Relaxed structures from a DFT study of the aqueous half-reaction [VO2Cl(OH)]⁻ + H2O + e⁻ ⇌ [VOCl(OH)3]²⁻

They can include metastable forms and fragments. Learned potentials proposed many of the starting structures.

A dissolved species (1 Cl, 3 H, 4 O and 1 V atoms, charge -2, doublet), relaxed in B3LYP-D4 in a continuum of water:
9
pbc="F F F"
V 0.05 -0.336 -0.009
Cl 0.961 0.569 -2.178
O -0.558 -0.278 1.827
O -1.523 0.684 -0.438
O 1.762 0.156 0.718
O -0.062 -1.914 -0.416
H -1.523 -0.2 1.866
H -1.481 0.967 -1.364
H 2.375 0.352 -0.006

A dissolved species (1 Cl, 3 H, 4 O and 1 V atoms, charge -2, doublet), relaxed in B3LYP-D4 in a continuum of water:
9
pbc="F F F"
V -0.263 -0.248 0.138
Cl -2.445 1.005 0.15
O -0.139 0.376 -1.681
O 0.089 0.597 1.824
O -0.853 -1.765 0.279
O 1.658 -0.505 0.036
H 1.929 -0.683 -0.876
H -0.994 0.753 -1.941
H 1.017 0.468 2.071

A dissolved species with 12 outer waters (1 Cl, 27 H, 16 O and 1 V atoms, charge -2, doublet), relaxed in B3LYP-D4 in a continuum of water:
45
pbc="F F F"
V -0.301 0.565 -1.568
Cl -0.162 2.143 -3.494
O -0.607 0.001 0.266
O -2.184 1.026 -1.599
O 1.299 1.394 -0.876
O 0.015 -0.83 -2.333
H -1.441 -0.487 0.394
H -2.404 1.573 -2.369
H 1.847 1.836 -1.55
O 0.809 -3.347 -1.513
H 0.516 -2.439 -1.753
H 0.952 -3.339 -0.537
O 0.704 3.536 0.764
H 0.018 3.12 1.33
H 0.941 2.798 0.15
O -3.628 1.463 0.652
H -3.125 1.365 -0.203
H -2.939 1.754 1.285
O 3.196 -3.82 -2.768
H 2.33 -3.663 -2.314
H 3.158 -4.744 -3.056
O 1.304 -3.449 1.213
H 0.607 -3.943 1.669
H 1.242 -2.526 1.575
O 3.104 0.623 0.924
H 3.311 1.421 1.433
H 2.429 0.92 0.245
O 2.878 2.764 -2.975
H 2.998 3.686 -2.703
H 1.972 2.732 -3.348
O -3.22 -1.235 0.975
H -3.399 -1.581 1.861
H -3.497 -0.286 0.991
O -1.206 1.938 2.051
H -0.874 1.555 2.893
H -0.948 1.254 1.373
O 1.101 -0.879 2.064
H 0.437 -0.569 1.372
H 1.921 -0.399 1.795
O -3.596 -1.332 -1.84
H -3.088 -0.484 -1.834
H -3.603 -1.571 -0.894
O -0.012 0.5 4.161
H 0.458 -0.027 3.465
H 0.688 0.985 4.623

A dissolved species with 12 outer waters (1 Cl, 27 H, 16 O and 1 V atoms, charge -2, doublet), relaxed in B3LYP-D4 in a continuum of water:
45
pbc="F F F"
V -0.138 0.632 0.412
Cl 0.543 2.49 -1.198
O -0.603 -0.06 2.131
O -1.82 1.555 0.473
O 1.609 0.814 1.15
O -0.229 -0.65 -0.614
H -1.562 -0.076 2.27
H -2.038 2.013 -0.357
H 2.329 0.931 0.501
O 1.903 2.411 3.281
H 2.62 3.022 3.059
H 1.813 1.824 2.479
O -3.908 -0.051 0.872
H -4.088 -0.066 1.824
H -3.143 0.589 0.76
O -1.741 -4.051 1.722
H -1.459 -4.834 1.225
H -2.055 -3.409 1.031
O -2.474 2.352 -2.438
H -2.263 1.418 -2.676
H -1.592 2.744 -2.309
O 0.327 -2.491 2.777
H 0.006 -1.578 2.535
H -0.357 -3.094 2.407
O 3.619 3.061 -1.918
H 2.657 3.01 -1.74
H 3.688 3.067 -2.885
O 0.925 0.808 -3.895
H 0.862 1.455 -3.161
H 1.234 1.313 -4.663
O 2.062 -1.109 -2.154
H 1.282 -1.04 -1.559
H 1.813 -0.529 -2.903
O -1.58 -0.235 -3.053
H -1.187 -0.439 -2.176
H -0.806 0.066 -3.57
O 0.326 -2.765 5.489
H -0.603 -2.766 5.761
H 0.298 -2.659 4.502
O -2.508 -2.221 -0.13
H -1.675 -1.744 -0.336
H -3.077 -1.518 0.267
O 3.853 0.514 -0.723
H 3.264 -0.068 -1.258
H 3.874 1.365 -1.209
